Relaxed point defects in ZnSnN2 (Pmc21)

Each is one defect in a periodic cell, named by the atoms that it adds and removes. Nearby atoms may have rearranged, and its site needn't be the most stable one. Unless it was free, the lattice is the bulk crystal's, which may come from another functional.

N in place of one Sn atom (N33Sn15Zn16, charge +2, atomic moments summing to 0.7 μB), loosely relaxed in r2SCAN+rVV10:
64
Lattice="-6.7328 5.8028 5.4585 -6.7328 5.8028 -5.4585 -6.7328 -5.8028 5.4585" pbc="T T T"
N -8.4 4.846 -3.387
Zn -6.731 3.89 -2.71
Sn -8.433 6.805 -2.728
N -5.044 0.923 -0.779
N -9.899 3.674 -0.814
N -11.786 0.963 -0.655
N -6.703 3.807 -0.671
N -8.422 6.757 -0.654
N -8.418 0.93 -0.609
N -1.634 1.05 -0.62
N -11.961 6.343 -0.481
Zn -10.124 1.922 0.011
Zn -6.704 1.893 -0.008
Zn -3.402 1.901 0.01
Zn -13.37 1.995 0.034
Sn -8.392 4.797 0.005
Zn -10.024 7.701 0.048
N -12.385 5.181 0.121
N -12.182 5.015 1.429
N -5.016 -1.021 2.006
N -10.112 1.946 2.04
N -13.476 1.968 2.036
N -13.523 7.794 2.031
N -10.097 7.757 2.034
N -11.77 -0.967 2.093
N -8.386 -1.029 2.085
N -6.713 1.911 2.069
N -3.449 1.91 2.106
N -15.216 4.84 2.095
N -8.405 4.864 2.076
Zn -13.528 3.866 2.624
Sn -11.815 6.827 2.602
Zn -10.099 -1.94 2.738
Zn -3.365 -1.934 2.703
Sn -8.423 0.942 2.702
Zn -6.701 3.842 2.719
Zn -6.653 -1.892 2.763
Sn -5.094 0.859 2.801
Sn -11.802 0.997 2.756
Zn -9.826 3.727 2.786
Sn -15.178 6.807 2.781
Sn -8.408 6.829 2.765
N -13.446 3.823 4.675
N -10.063 3.864 4.744
N -10.068 -1.993 4.783
N -11.791 0.966 4.823
N -8.457 0.973 4.775
N -16.853 3.772 4.787
N -6.72 3.827 4.763
N -6.455 -1.562 4.915
Sn -11.779 4.79 5.404
Sn -11.772 -1.007 5.472
Sn -8.456 -0.95 5.501
Zn -13.461 1.937 5.469
Zn -10.12 1.946 5.461
Zn -6.886 1.982 5.489
Sn -15.137 4.746 5.453
Sn -18.508 4.8 5.481
Sn -8.383 4.856 5.471
N -11.796 -0.963 7.539
N -13.467 2.013 7.541
N -10.101 1.957 7.485
Zn -10.156 -1.964 8.2
Sn -11.784 1.003 8.191

Zn in place of one N atom (N31Sn16Zn17, charge -1), loosely relaxed in r2SCAN+rVV10:
64
Lattice="-6.7328 5.8028 5.4585 -6.7328 5.8028 -5.4585 -6.7328 -5.8028 5.4585" pbc="T T T"
N -8.439 4.774 -3.375
Zn -6.702 3.924 -2.717
Sn -8.495 6.696 -2.695
N -10.074 3.796 -0.824
N -11.781 6.725 -0.771
N -8.4 0.947 -0.682
N -1.696 0.949 -0.681
N -6.734 3.847 -0.683
N -11.781 0.972 -0.643
N -5.047 1.052 -0.564
N -8.447 6.742 -0.631
Sn -11.78 4.747 -0.061
Zn -10.07 1.936 -0.043
Zn -6.749 1.939 0.006
Zn -3.347 1.942 0.006
Sn -8.452 4.762 -0.023
Zn -13.408 7.713 -0.017
Zn -10.156 7.717 -0.016
N -5.047 -0.997 1.913
N -13.604 1.858 1.989
N -9.963 1.856 1.987
N -6.747 1.968 2.042
N -3.35 1.971 2.042
N -13.469 7.86 2.021
N -10.094 7.863 2.022
N -8.392 -1.027 2.085
N -11.782 -0.845 2.112
N -15.171 4.844 2.052
N -8.394 4.842 2.052
Zn -11.781 4.358 2.382
Zn -6.687 -1.974 2.62
Zn -3.409 -1.98 2.62
Sn -5.048 0.958 2.622
Zn -10.128 -1.877 2.742
Sn -11.784 1.184 2.718
Zn -6.685 3.858 2.734
Sn -15.106 6.826 2.714
Sn -11.781 6.844 2.75
Sn -8.458 6.826 2.714
Sn -8.339 0.894 2.764
Zn -13.928 3.594 2.888
Zn -9.634 3.589 2.888
N -6.755 -2.004 4.635
N -10.098 -1.954 4.776
N -8.388 0.94 4.827
N -11.784 0.989 4.788
N -16.866 3.843 4.765
N -13.567 3.784 4.831
N -9.999 3.786 4.828
N -6.701 3.84 4.766
Sn -11.783 4.799 5.262
Zn -6.757 -3.864 5.416
Sn -11.783 -0.982 5.434
Sn -8.38 -1.039 5.435
Zn -13.48 1.878 5.476
Zn -10.089 1.88 5.473
Sn -18.516 4.825 5.509
Sn -15.202 4.812 5.496
Sn -8.364 4.814 5.495
N -11.784 -0.982 7.508
N -13.461 1.903 7.491
N -10.104 1.899 7.488
Zn -10.148 -1.939 8.192
Sn -11.783 0.967 8.208

Sn in place of one N atom (N31Sn17Zn16, charge +1), loosely relaxed in r2SCAN+rVV10:
64
Lattice="-6.7328 5.8028 5.4585 -6.7328 5.8028 -5.4585 -6.7328 -5.8028 5.4585" pbc="T T T"
N -8.436 4.804 -3.385
Zn -6.731 3.945 -2.718
Sn -8.494 6.711 -2.692
N -10.055 3.801 -0.835
N -11.786 6.842 -0.821
N -8.413 0.981 -0.674
N -1.692 0.983 -0.674
N -6.733 3.87 -0.689
N -11.783 0.987 -0.627
N -8.448 6.763 -0.63
N -5.05 1.068 -0.532
Sn -11.783 4.838 -0.35
Zn -10.088 1.955 -0.023
Zn -6.78 1.974 0.003
Zn -3.323 1.979 0.003
Sn -8.446 4.784 -0.025
Zn -10.138 7.746 -0.018
Zn -13.431 7.753 -0.019
N -5.051 -0.941 2.01
N -13.56 1.871 2.029
N -10.007 1.872 2.027
N -6.783 2.02 2.024
N -3.319 2.017 2.024
N -13.484 7.878 2.022
N -10.084 7.876 2.023
N -8.396 -1.002 2.078
N -11.782 -0.917 2.083
N -15.119 4.861 2.059
N -8.446 4.862 2.056
Sn -11.783 4.432 2.226
Zn -6.723 -1.977 2.606
Zn -3.376 -1.972 2.604
Sn -5.051 1.071 2.575
Zn -10.103 -1.862 2.742
Sn -11.783 1.05 2.728
Zn -6.697 3.901 2.732
Sn -15.121 6.847 2.725
Sn -8.447 6.846 2.725
Sn -8.34 0.909 2.765
Sn -11.785 7.008 2.817
Zn -14.015 3.548 2.977
Zn -9.55 3.549 2.974
N -6.778 -2.003 4.626
N -10.1 -1.929 4.772
N -11.784 0.991 4.79
N -8.387 0.963 4.828
N -16.841 3.862 4.757
N -6.726 3.866 4.755
N -13.536 3.817 4.87
N -10.033 3.82 4.866
Zn -6.747 -3.851 5.437
Sn -8.386 -1.016 5.436
Sn -11.785 4.832 5.383
Sn -11.784 -0.973 5.455
Zn -13.472 1.884 5.478
Zn -10.097 1.886 5.475
Sn -18.515 4.822 5.477
Sn -15.198 4.85 5.496
Sn -8.37 4.852 5.492
N -11.781 -0.962 7.527
N -13.458 1.911 7.486
N -10.108 1.915 7.483
Zn -10.135 -1.907 8.192
Sn -11.782 0.991 8.222

Sn in place of one N atom (N31Sn17Zn16, charge +3), loosely relaxed in r2SCAN+rVV10:
64
Lattice="-6.7328 5.8028 5.4585 -6.7328 5.8028 -5.4585 -6.7328 -5.8028 5.4585" pbc="T T T"
N -8.3 4.903 -3.359
Zn -6.682 3.841 -2.711
Sn -8.427 6.838 -2.702
N -9.977 3.793 -0.873
N -11.785 6.814 -0.766
N -8.423 0.982 -0.658
N -1.68 0.983 -0.658
N -6.713 3.851 -0.695
Sn -11.782 4.767 -0.688
N -11.782 0.989 -0.632
N -8.424 6.795 -0.649
N -5.053 0.993 -0.534
Zn -10.09 1.953 -0.066
Sn -8.405 4.809 -0.051
Zn -6.772 1.963 -0.022
Zn -3.333 1.962 -0.022
Zn -13.441 7.727 0.002
Zn -10.13 7.727 0.002
Sn -11.782 3.874 1.85
N -11.785 -0.987 2.038
N -6.792 2.037 2.003
N -3.31 2.037 2.001
N -15.177 4.878 2.032
N -8.389 4.878 2.033
N -13.424 7.734 2.047
N -10.146 7.735 2.047
N -8.531 -0.903 2.103
N -13.367 2.101 2.061
N -10.201 2.102 2.061
N -5.049 -0.916 2.164
Zn -6.852 -1.937 2.576
Zn -3.243 -1.935 2.574
Sn -5.05 1.146 2.613
Zn -10.156 -1.96 2.747
Zn -6.694 3.918 2.731
Sn -15.147 6.838 2.733
Sn -8.422 6.838 2.733
Sn -11.784 0.896 2.794
Sn -8.408 1.033 2.757
Sn -11.784 6.758 2.844
Zn -14.026 3.78 3.09
Zn -9.539 3.779 3.089
N -6.854 -2.012 4.588
N -10.121 -1.953 4.763
N -11.784 0.959 4.83
N -8.412 0.99 4.808
N -16.832 3.83 4.76
N -6.735 3.83 4.759
N -13.516 3.843 4.944
N -10.052 3.845 4.943
Zn -6.744 -3.855 5.393
Sn -8.428 -0.996 5.407
Sn -18.517 4.806 5.427
Sn -11.783 -1.011 5.501
Zn -13.466 1.886 5.488
Zn -10.102 1.888 5.485
Sn -11.784 4.816 5.522
Sn -15.232 4.865 5.523
Sn -8.335 4.865 5.521
N -13.47 1.957 7.484
N -10.097 1.959 7.482
N -11.782 -0.931 7.562
Zn -10.137 -1.885 8.19
Sn -11.782 1.038 8.209

Sn in place of one N atom (N31Sn17Zn16, charge +5), loosely relaxed in r2SCAN+rVV10:
64
Lattice="-6.7328 5.8028 5.4585 -6.7328 5.8028 -5.4585 -6.7328 -5.8028 5.4585" pbc="T T T"
N -8.353 4.869 -3.356
Zn -6.713 3.871 -2.696
Sn -8.423 6.812 -2.691
Sn -11.794 4.897 -1.214
N -11.786 6.893 -0.879
N -6.771 3.863 -0.687
N -11.785 0.934 -0.619
N -8.436 1.002 -0.649
N -5.049 1.009 -0.629
N -1.664 0.997 -0.649
N -8.442 6.754 -0.634
N -10.316 3.88 -0.231
Zn -6.798 1.975 -0.051
Zn -3.299 1.974 -0.051
Zn -10.115 1.854 -0.018
Zn -10.118 7.72 -0.035
Sn -8.449 4.805 0.058
Sn -11.776 3.908 1.466
N -6.854 2.077 1.959
N -3.246 2.076 1.957
N -13.454 7.763 2.007
N -10.112 7.762 2.009
N -11.783 -1.009 2.091
N -8.484 -0.936 2.099
N -5.053 -0.833 2.124
N -13.385 2.015 2.097
N -10.184 2.017 2.093
N -15.155 4.877 2.127
N -8.414 4.876 2.122
Zn -6.844 -1.973 2.27
Zn -3.257 -1.969 2.299
Sn -5.05 1.38 2.513
Zn -10.122 -1.933 2.763
Sn -11.783 0.894 2.835
Sn -8.411 1.007 2.764
Zn -16.839 3.943 2.758
Zn -6.728 3.946 2.756
Sn -15.138 6.835 2.752
Sn -8.429 6.832 2.753
Sn -11.784 6.894 2.757
Zn -13.911 3.724 3.055
Zn -9.648 3.721 3.057
N -10.061 -1.94 4.772
N -8.394 0.949 4.822
N -16.836 3.822 4.773
N -6.734 3.823 4.773
N -11.783 0.939 4.875
N -13.51 3.832 4.962
N -10.057 3.831 4.957
N -6.518 -1.925 5.244
Zn -6.723 -3.951 5.448
Zn -6.719 1.918 5.422
Sn -11.782 4.839 5.414
Sn -11.783 -1.038 5.499
Sn -8.386 -0.999 5.522
Zn -13.468 1.844 5.491
Zn -10.098 1.847 5.492
Sn -18.517 4.763 5.482
Sn -15.243 4.868 5.488
Sn -8.328 4.864 5.493
N -13.454 1.932 7.53
N -10.112 1.938 7.529
N -11.782 -0.98 7.56
Sn -11.781 0.969 8.234

Sn in place of one N atom (N31Sn17Zn16, charge -1), loosely relaxed in r2SCAN+rVV10:
64
Lattice="-6.7328 5.8028 5.4585 -6.7328 5.8028 -5.4585 -6.7328 -5.8028 5.4585" pbc="T T T"
N -8.509 4.711 -3.356
Zn -6.734 3.915 -2.753
Sn -8.58 6.661 -2.603
N -11.725 0.906 -0.813
N -1.746 0.905 -0.814
N -10.157 3.796 -0.653
N -6.734 3.797 -0.715
N -8.427 1 -0.632
N -5.042 1 -0.632
N -11.799 6.776 -0.626
N -8.471 6.68 -0.521
Zn -10.16 1.891 0.04
Zn -6.734 1.911 0.023
Zn -3.31 1.892 0.04
Sn -8.433 4.689 0.023
Sn -11.812 4.813 0.047
Zn -13.466 7.74 0.033
Zn -10.13 7.742 0.001
Sn -13.465 2.255 1.753
N -6.733 1.973 2.046
N -10.068 7.814 2.012
N -11.691 -1.092 2.102
N -8.412 -0.951 2.076
N -5.055 -0.951 2.075
N -10.005 1.92 2.072
N -3.461 1.921 2.072
N -8.415 4.723 2.074
N -15.231 4.997 2.112
N -11.702 4.998 2.111
N -13.466 7.802 2.057
Zn -6.733 -1.926 2.606
Sn -8.456 6.71 2.592
Zn -16.8 3.827 2.743
Zn -10.134 3.826 2.742
Zn -10.004 -1.959 2.773
Zn -3.463 -1.96 2.773
Sn -8.358 0.988 2.772
Sn -5.107 0.988 2.772
Zn -6.735 3.847 2.779
Sn -15.184 6.935 2.767
Sn -11.748 6.934 2.766
Sn -11.619 0.859 2.855
Zn -13.467 4.324 2.917
N -6.734 -1.841 4.611
Zn -6.738 -3.895 4.841
N -10.044 -2.006 4.806
N -8.4 0.973 4.832
N -16.831 3.834 4.771
N -10.101 3.833 4.77
N -6.734 3.841 4.81
N -11.728 0.876 4.938
N -13.466 3.889 4.875
Zn -13.466 1.903 5.388
Sn -11.768 -1.114 5.484
Sn -8.389 -0.989 5.505
Zn -10.068 1.939 5.459
Sn -18.51 4.816 5.484
Sn -15.186 4.835 5.482
Sn -11.746 4.835 5.48
Sn -8.423 4.815 5.484
N -11.786 -1.079 7.535
N -13.466 1.915 7.493
N -10.131 2.011 7.47
Sn -11.744 0.908 8.05

Sn in place of one N atom (N31Sn17Zn16, charge +2, atomic moments summing to 0.7 μB), loosely relaxed in r2SCAN+rVV10:
64
Lattice="-6.7328 5.8028 5.4585 -6.7328 5.8028 -5.4585 -6.7328 -5.8028 5.4585" pbc="T T T"
N -8.406 4.824 -3.385
Zn -6.73 3.934 -2.72
Sn -8.47 6.739 -2.697
N -10.036 3.788 -0.847
N -11.786 6.814 -0.793
N -8.413 0.979 -0.668
N -1.688 0.979 -0.669
N -6.729 3.862 -0.695
N -11.782 0.98 -0.632
N -8.439 6.767 -0.637
N -5.049 1.066 -0.495
Sn -11.783 4.79 -0.411
Zn -10.093 1.949 -0.031
Zn -6.793 1.978 0.02
Zn -3.305 1.979 0.02
Sn -8.439 4.787 -0.035
Zn -10.136 7.734 -0.025
N -5.054 -0.944 2.04
N -13.512 1.929 2.032
N -10.055 1.929 2.03
N -6.78 2.016 2.032
N -3.32 2.013 2.032
N -15.136 4.865 2.048
N -8.432 4.863 2.048
N -13.476 7.842 2.023
N -10.093 7.837 2.022
N -8.431 -0.979 2.075
N -11.782 -0.945 2.069
Sn -11.783 4.447 2.17
Zn -6.753 -1.967 2.598
Zn -3.353 -1.965 2.596
Sn -5.051 1.071 2.598
Zn -10.104 -1.875 2.739
Sn -11.783 1.005 2.735
Zn -6.69 3.9 2.731
Sn -15.136 6.841 2.73
Sn -8.432 6.839 2.73
Sn -8.363 0.936 2.76
Sn -11.785 7.08 2.899
Zn -14.027 3.588 2.985
Zn -9.54 3.585 2.984
N -6.798 -2.017 4.614
N -10.103 -1.941 4.764
N -11.783 0.979 4.792
N -8.396 0.966 4.821
N -16.838 3.845 4.756
N -6.729 3.849 4.755
N -13.522 3.82 4.866
N -10.047 3.824 4.864
Zn -6.739 -3.859 5.429
Sn -8.395 -1.014 5.423
Zn -6.701 1.936 5.434
Sn -11.785 4.831 5.42
Sn -11.782 -0.985 5.462
Zn -13.467 1.879 5.475
Zn -10.101 1.883 5.473
Sn -18.515 4.812 5.46
Sn -15.203 4.847 5.491
Sn -8.365 4.848 5.491
N -11.781 -0.956 7.531
N -13.462 1.923 7.478
N -10.106 1.924 7.476
Zn -10.142 -1.908 8.191
Sn -11.783 1.003 8.216

Sn in place of one N atom (N31Sn17Zn16, charge +4, atomic moments summing to 0.7 μB), loosely relaxed in r2SCAN+rVV10:
64
Lattice="-6.7328 5.8028 5.4585 -6.7328 5.8028 -5.4585 -6.7328 -5.8028 5.4585" pbc="T T T"
N -8.385 4.844 -3.361
Zn -6.71 3.878 -2.693
Sn -8.454 6.773 -2.678
Sn -11.787 4.923 -1.217
N -11.784 6.921 -0.895
N -6.776 3.876 -0.678
N -11.782 0.945 -0.61
N -8.439 1.007 -0.649
N -5.049 1.023 -0.64
N -1.662 1.006 -0.649
N -8.456 6.753 -0.619
N -10.316 3.894 -0.238
Zn -6.785 1.974 -0.066
Zn -3.314 1.979 -0.066
Zn -13.456 1.863 0.013
Zn -10.111 1.868 0.01
Zn -13.447 7.737 -0.013
Zn -10.122 7.737 -0.011
Sn -8.453 4.807 0.071
Sn -11.784 3.976 1.483
N -6.855 2.079 1.956
N -3.245 2.077 1.956
N -13.462 7.808 2.022
N -10.105 7.809 2.024
N -11.785 -0.983 2.099
N -8.45 -0.959 2.099
N -5.053 -0.837 2.108
N -13.46 1.943 2.109
N -10.106 1.944 2.107
N -15.143 4.876 2.137
N -8.425 4.876 2.135
Zn -6.82 -1.993 2.286
Zn -3.283 -1.988 2.291
Sn -5.05 1.375 2.491
Sn -11.783 6.817 2.688
Zn -10.127 -1.923 2.766
Sn -11.782 0.93 2.82
Sn -8.38 0.971 2.779
Zn -16.832 3.94 2.762
Zn -6.733 3.944 2.759
Sn -15.12 6.845 2.751
Sn -8.448 6.844 2.752
Zn -13.913 3.673 3.035
Zn -9.655 3.675 3.034
N -10.057 -1.924 4.781
N -8.378 0.949 4.838
N -16.834 3.838 4.777
N -6.733 3.838 4.775
N -11.782 0.95 4.867
N -13.507 3.828 4.943
N -10.06 3.829 4.94
N -6.52 -1.913 5.224
Sn -11.784 4.854 5.386
Sn -11.783 -1.025 5.491
Sn -8.38 -0.995 5.531
Zn -13.472 1.845 5.487
Zn -10.093 1.848 5.486
Sn -18.516 4.774 5.495
Sn -15.228 4.87 5.489
Sn -8.339 4.87 5.489
N -13.45 1.913 7.527
N -10.116 1.917 7.526
N -11.782 -0.989 7.557
Sn -11.782 0.956 8.244

Sn in place of one Zn atom (N32Sn17Zn15, charge +2), relaxed in r2SCAN+rVV10:
64
Lattice="-6.7328 5.8028 5.4585 -6.7328 5.8028 -5.4585 -6.7328 -5.8028 5.4585" pbc="T T T"
N -8.416 4.836 -3.379
Zn -6.733 3.87 -2.732
Sn -8.458 6.777 -2.683
N -11.774 0.95 -0.678
N -1.692 0.95 -0.678
N -8.42 0.96 -0.656
N -5.047 0.96 -0.656
N -10.108 3.831 -0.695
N -6.733 3.82 -0.703
N -11.787 6.794 -0.674
N -8.413 6.759 -0.629
Zn -10.053 1.939 0.004
Zn -6.733 1.921 -0.01
Zn -3.414 1.94 0.004
Sn -8.408 4.774 -0.001
Sn -11.735 4.864 0.013
Zn -10.101 7.742 -0.009
N -13.466 1.951 2.049
N -10.11 1.969 2.032
N -6.733 1.982 2.024
N -3.356 1.969 2.032
N -13.466 7.778 2.028
N -10.113 7.777 2.032
N -11.783 -0.967 2.08
N -8.417 -0.958 2.076
N -5.05 -0.959 2.076
N -15.143 4.843 2.072
N -11.789 4.844 2.072
N -8.422 4.82 2.071
Zn -10.085 -1.929 2.726
Zn -6.733 -1.902 2.676
Zn -3.381 -1.929 2.726
Sn -8.408 1.015 2.714
Sn -5.058 1.015 2.714
Zn -13.466 3.916 2.746
Zn -10.113 3.873 2.719
Zn -6.733 3.875 2.722
Sn -15.138 6.815 2.737
Sn -11.794 6.815 2.737
Sn -8.44 6.787 2.66
Sn -11.742 0.975 2.776
N -10.091 -1.972 4.763
N -6.733 -1.93 4.775
N -11.787 0.956 4.83
N -8.413 0.991 4.785
N -16.821 3.84 4.755
N -13.466 3.824 4.766
N -10.11 3.84 4.755
N -6.733 3.846 4.76
Sn -6.733 -3.872 5.434
Zn -10.098 1.939 5.45
Sn -11.792 -1.029 5.458
Sn -8.464 -0.939 5.471
Zn -13.466 1.932 5.465
Zn -6.733 1.933 5.453
Sn -18.502 4.743 5.478
Sn -8.43 4.743 5.478
Sn -15.143 4.801 5.464
Sn -11.789 4.802 5.464
N -11.777 -0.983 7.529
N -13.466 1.971 7.537
N -10.086 1.974 7.49
Sn -11.759 0.983 8.119
Zn -10.087 -1.93 8.178

Zn in place of one Sn atom (N80Sn39Zn41, charge -2), relaxed in r2SCAN+rVV10:
160
Lattice="13.4655 0 0 6.7328 5.8028 -10.917 6.7328 11.6057 5.4585" pbc="T T T"
N 15.152 4.833 -8.851
N 10.104 7.762 -8.872
N 13.467 7.767 -8.879
N 16.832 7.768 -8.879
N 20.196 7.763 -8.871
N 8.421 4.835 -8.838
N 11.787 4.835 -8.844
N 18.519 4.834 -8.843
Sn 8.417 6.812 -8.184
Sn 11.782 6.805 -8.181
Sn 15.15 6.8 -8.188
Sn 18.518 6.805 -8.181
Zn 10.055 9.7 -8.228
Zn 13.455 9.68 -8.198
Zn 16.834 9.681 -8.197
Zn 20.232 9.701 -8.224
N 13.468 3.837 -6.16
N 16.832 3.838 -6.16
N 10.107 9.625 -6.152
N 6.735 3.832 -6.147
N 10.101 3.832 -6.147
N 8.418 6.766 -6.109
N 11.788 6.766 -6.112
N 15.15 6.769 -6.126
N 18.513 6.766 -6.112
N 13.469 9.63 -6.149
N 16.829 9.63 -6.148
N 20.191 9.625 -6.149
N 11.787 12.565 -6.117
N 15.15 12.566 -6.108
N 18.513 12.566 -6.116
N 21.883 12.577 -6.133
N 13.466 15.435 -6.146
N 16.831 15.435 -6.145
N 20.197 15.441 -6.147
N 23.567 15.44 -6.147
Zn 6.732 7.728 -5.455
Zn 10.104 7.729 -5.456
Sn 11.781 10.596 -5.463
Sn 15.149 10.598 -5.453
Sn 18.517 10.597 -5.462
Sn 21.882 10.608 -5.494
Zn 13.464 13.527 -5.466
Zn 16.836 13.527 -5.465
Zn 20.207 13.524 -5.481
Zn 23.56 13.523 -5.48
Sn 15.149 16.41 -5.452
Sn 18.514 16.411 -5.457
Sn 21.882 16.407 -5.462
Sn 25.25 16.411 -5.456
Sn 5.048 4.801 -5.448
Sn 8.418 4.802 -5.448
Sn 11.788 4.801 -5.447
Sn 15.15 4.809 -5.448
Zn 13.475 7.724 -5.446
Zn 16.826 7.724 -5.446
N 3.362 1.974 -3.431
N 6.73 1.974 -3.417
N 10.101 1.974 -3.416
N 13.468 1.974 -3.43
N 5.048 4.836 -3.387
N 8.418 4.836 -3.379
N 11.784 4.836 -3.386
N 15.148 4.836 -3.4
N 6.733 7.767 -3.414
N 10.102 7.768 -3.414
N 13.476 7.754 -3.416
N 16.823 7.754 -3.416
N 8.419 10.637 -3.406
N 11.792 10.636 -3.386
N 15.151 10.636 -3.381
N 18.511 10.635 -3.385
N 13.469 13.571 -3.419
N 16.833 13.571 -3.419
N 20.198 13.57 -3.429
N 23.569 13.571 -3.429
Zn 6.727 3.883 -2.712
Zn 10.108 3.882 -2.71
Zn 13.487 3.886 -2.672
Zn 16.809 3.886 -2.672
Sn 8.418 6.805 -2.718
Sn 11.791 6.801 -2.71
Sn 18.509 6.8 -2.711
Zn 10.101 9.679 -2.738
Zn 13.471 9.656 -2.726
Zn 16.831 9.655 -2.726
Zn 20.204 9.678 -2.738
Sn 11.784 12.601 -2.728
Sn 15.151 12.601 -2.721
Sn 18.518 12.6 -2.728
Sn 21.884 12.598 -2.743
Zn 13.47 15.48 -2.729
Zn 16.838 15.481 -2.729
Zn 20.201 15.478 -2.739
Zn 23.569 15.479 -2.739
Sn 15.149 6.772 -2.634
N 1.682 0.957 -0.65
N 8.416 0.971 -0.652
N 3.333 3.843 -0.689
N 13.495 3.843 -0.689
N 6.729 3.851 -0.677
N 10.101 3.851 -0.676
N 10.096 9.643 -0.691
N 13.457 9.641 -0.683
N 16.839 9.639 -0.683
N 20.2 9.642 -0.691
N 11.779 12.574 -0.658
N 15.149 12.566 -0.65
N 18.519 12.573 -0.658
N 21.882 12.573 -0.67
N 5.042 0.966 -0.647
N 11.789 0.966 -0.647
N 5.057 6.769 -0.645
N 8.414 6.775 -0.648
N 11.771 6.771 -0.644
N 15.146 6.753 -0.609
Zn 6.724 1.946 -0.007
Zn 10.108 1.946 -0.005
Zn 3.345 1.996 -0.01
Zn 13.485 1.997 -0.009
Sn 4.979 4.781 -0.006
Sn 8.415 4.803 0.009
Sn 11.851 4.783 -0.003
Zn 15.147 4.792 0.025
Zn 6.725 7.725 -0.004
Zn 10.103 7.726 -0.003
Zn 13.5 7.694 -0.013
Zn 16.793 7.693 -0.014
Sn 8.415 10.611 0.006
Sn 11.781 10.606 0.011
Sn 15.149 10.59 0.007
Sn 18.515 10.605 0.011
Zn 10.095 13.54 -0.007
Zn 13.464 13.531 0
Zn 16.835 13.531 0
Zn 20.203 13.54 -0.006
N 6.735 7.776 2.042
N 10.093 7.777 2.042
N 13.46 7.78 2.042
N 16.834 7.779 2.041
N 5.054 4.835 2.078
N 8.413 4.839 2.083
N 11.771 4.837 2.079
N 15.144 4.815 2.072
N 8.411 10.649 2.076
N 15.145 10.645 2.079
N 18.511 10.65 2.081
N 11.777 10.65 2.082
Sn 15.147 6.75 2.672
Sn 5.043 6.798 2.719
Sn 8.415 6.804 2.736
Sn 11.786 6.8 2.72
Zn 6.728 9.679 2.728
Zn 10.092 9.681 2.728
Zn 13.461 9.67 2.725
Zn 16.826 9.669 2.726
Sn 8.415 12.622 2.743
Sn 11.772 12.622 2.743
Sn 15.148 12.612 2.735
Sn 18.524 12.621 2.744
